Relaxed surfaces of Mn2GaGe (I4mm)

Miller indices refer to the conventional cell with roughly a = 2.8 Å, c = 14.7 Å. A slab's termination, or an adsorbate's site, needn't be the most stable one. Unless it was free, the lattice is the bulk crystal's, which may come from another functional.

A (001) slab (2 Ga, 2 Ge and 4 Mn atoms, net moment 0.2 μB), relaxed in r2SCAN with the first 4 atoms held:
8
Lattice="2.8936 0 0 0 2.8936 0 0 0 26.7745" pbc="T T F"
Mn 0 0 10.48
Ga 1.447 1.447 12.137
Ge 1.447 1.447 14.638
Mn 0 0 16.297
Ge 0 0 6.93
Mn 1.447 1.447 8.779
Mn 1.447 1.447 17.929
Ga 0 0 19.508
